Relaxed surfaces of La (Fm-3m)

Miller indices refer to the conventional cell with roughly a = 5.3 Å. A slab's termination, or an adsorbate's site, needn't be the most stable one. Unless it was free, the lattice is the bulk crystal's, which may come from another functional.

A (221) slab (La36), relaxed in r2SCAN:
36
Lattice="3.7375 0 0 0 22.4248 0 0 0 31.4967" pbc="T T F"
La 0 22.05 8.204
La 1.869 2.933 8.72
La 1.869 14.217 9.072
La 0 6.137 9.55
La 0 17.557 9.532
La 1.869 9.638 10.248
La 1.869 20.492 10.818
La 0 1.296 11.308
La 0 12.505 11.628
La 1.869 4.377 12.081
La 1.869 15.67 12.141
La 0 7.626 12.726
La 0 18.522 13.306
La 1.869 10.495 14.016
La 1.869 21.785 14.007
La 0 2.479 14.847
La 0 13.766 14.881
La 1.869 5.721 15.54
La 1.869 16.703 15.957
La 0 8.659 16.615
La 0 19.946 16.65
La 1.869 0.64 17.49
La 1.869 11.93 17.481
La 0 3.903 18.191
La 0 14.799 18.771
La 1.869 6.754 19.355
La 1.869 18.048 19.416
La 0 9.92 19.869
La 0 21.128 20.188
La 1.869 1.932 20.678
La 1.869 12.787 21.249
La 0 16.288 21.947
La 0 4.867 21.965
La 1.869 8.208 22.425
La 1.869 19.491 22.777
La 0 0.375 23.292

A (221) slab (La48), relaxed in r2SCAN:
48
Lattice="3.7375 0 0 0 22.4248 0 0 0 36.7823" pbc="T T F"
La 0 22.103 8.207
La 1.869 2.979 8.733
La 1.869 14.224 9.068
La 0 17.576 9.493
La 0 6.146 9.589
La 1.869 9.6 10.283
La 1.869 20.509 10.803
La 0 1.286 11.302
La 0 12.487 11.627
La 1.869 4.372 12.123
La 1.869 15.665 12.095
La 0 7.616 12.763
La 0 18.543 13.246
La 1.869 10.475 14.03
La 1.869 21.83 14.015
La 0 2.483 14.917
La 0 13.789 14.864
La 1.869 5.761 15.584
La 1.869 16.753 15.918
La 0 20.01 16.606
La 0 8.698 16.738
La 1.869 11.888 17.449
La 1.869 0.619 17.596
La 0 3.865 18.213
La 0 14.822 18.569
La 1.869 18.068 19.186
La 1.869 6.8 19.333
La 0 9.989 20.045
La 0 21.102 20.176
La 1.869 1.934 20.864
La 1.869 12.926 21.198
La 0 4.898 21.918
La 0 16.204 21.865
La 1.869 8.213 22.753
La 1.869 19.282 22.767
La 0 0.144 23.536
La 0 11.072 24.02
La 1.869 3.022 24.688
La 1.869 14.316 24.659
La 0 6.201 25.155
La 0 17.401 25.48
La 1.869 20.603 25.98
La 1.869 9.088 26.499
La 0 12.542 27.193
La 0 1.111 27.289
La 1.869 4.464 27.714
La 1.869 15.708 28.049
La 0 19.009 28.575

A (221) slab (La18), relaxed in r2SCAN:
18
Lattice="3.7375 0 0 0 11.2124 0 0 0 30.6158" pbc="T T F"
La 0 10.83 8.167
La 1.869 2.847 8.707
La 0 6.377 9.426
La 1.869 9.301 10.749
La 0 1.279 11.358
La 1.869 4.416 11.901
La 0 7.292 13.168
La 1.869 10.545 14.022
La 0 2.577 14.798
La 1.869 5.521 15.818
La 0 8.765 16.593
La 1.869 0.806 17.448
La 0 3.682 18.714
La 1.869 6.819 19.258
La 0 10.009 19.866
La 1.869 1.721 21.19
La 0 5.251 21.908
La 1.869 8.48 22.449

A (221) slab (La24), relaxed in r2SCAN:
24
Lattice="3.7375 0 0 0 11.2124 0 0 0 35.9014" pbc="T T F"
La 0 10.879 8.154
La 1.869 2.893 8.721
La 0 6.368 9.435
La 1.869 9.324 10.75
La 0 1.261 11.331
La 1.869 4.405 11.947
La 0 7.321 13.114
La 1.869 10.551 14.034
La 0 2.531 14.846
La 1.869 5.582 15.776
La 0 8.745 16.676
La 1.869 0.638 17.491
La 0 3.723 18.41
La 1.869 6.828 19.225
La 0 9.99 20.125
La 1.869 1.829 21.056
La 0 5.021 21.868
La 1.869 8.251 22.788
La 0 11.167 23.954
La 1.869 3.099 24.57
La 0 6.249 25.152
La 1.869 9.205 26.467
La 0 1.467 27.181
La 1.869 4.693 27.747

A (211) slab (La14), relaxed in r2SCAN:
14
Lattice="3.7375 0 0 0 9.1549 0 0 0 29.6659" pbc="T T F"
La 0 9.105 8.122
La 1.869 6.192 8.873
La 0 3.002 10.113
La 1.869 9.154 11.129
La 0 6.116 11.982
La 1.869 3.021 13.253
La 0 0.017 14.324
La 1.869 6.086 15.342
La 0 3.082 16.413
La 1.869 9.142 17.684
La 0 6.105 18.537
La 1.869 3.101 19.553
La 0 9.066 20.793
La 1.869 6.153 21.544

A (511) slab (La15), relaxed in r2SCAN:
15
Lattice="3.7375 0 0 -1.8687 9.7102 0 0 0 29.8809" pbc="T T F"
La 1.869 9.682 8.228
La 0 3.468 9.001
La 0 7.198 9.942
La 1.869 1.134 11.011
La 1.869 4.662 11.892
La 1.869 8.258 12.785
La 0 2.194 13.937
La 0 5.754 14.94
La 0 9.314 15.944
La 1.869 3.25 17.096
La 1.869 6.847 17.988
La 0 0.664 18.87
La 0 4.31 19.939
La 0 8.041 20.88
La 1.869 1.826 21.653

A (331) slab (La13), relaxed in r2SCAN:
13
Lattice="3.7375 0 0 1.8687 8.1456 0 0 0 30.1911" pbc="T T F"
La 1.869 7.957 8.086
La 1.869 3.014 8.936
La 3.737 5.997 10.422
La 3.737 0.934 11.353
La 1.869 3.769 12.648
La 3.737 6.878 13.88
La 3.737 1.715 15.096
La 1.869 4.698 16.312
La 3.737 7.807 17.543
La 3.737 2.496 18.838
La 1.869 5.579 19.77
La 1.869 0.416 21.256
La 3.737 3.619 22.106

A (511) slab (La30), relaxed in r2SCAN:
30
Lattice="3.7375 0 0 0 19.4205 0 0 0 30.8982" pbc="T T F"
La 0 19.366 8.261
La 0 3.48 9.079
La 1.869 13.254 9.168
La 0 7.118 10.016
La 1.869 16.855 9.955
La 1.869 1.094 11.032
La 0 10.795 10.982
La 1.869 4.684 11.912
La 0 14.399 11.97
La 0 17.935 12.828
La 1.869 8.235 12.903
La 0 2.215 13.899
La 1.869 11.843 13.868
La 0 5.768 14.909
La 1.869 15.471 14.985
La 0 9.344 15.913
La 1.869 19.047 15.989
La 1.869 3.179 16.999
La 0 12.972 17.03
La 0 16.58 17.995
La 1.869 6.88 18.071
La 1.869 10.416 18.928
La 0 0.71 18.986
La 0 4.301 19.866
La 1.869 14.02 19.916
La 0 7.96 20.943
La 1.869 17.697 20.882
La 0 11.561 21.73
La 1.869 1.915 21.819
La 1.869 5.449 22.638

A (110) slab (La16), relaxed in r2SCAN:
16
Lattice="3.7375 0 0 0 10.5712 0 0 0 30.5899" pbc="T T F"
La 0 0 8.237
La 1.869 2.879 9.626
La 1.869 7.692 9.626
La 0 0 11.354
La 0 5.286 11.822
La 1.869 2.544 13.385
La 1.869 8.027 13.385
La 0 0 15.323
La 0 5.286 15.267
La 1.869 2.741 17.205
La 1.869 7.83 17.205
La 0 0 18.768
La 0 5.286 19.236
La 1.869 2.407 20.964
La 1.869 8.164 20.964
La 0 5.286 22.353
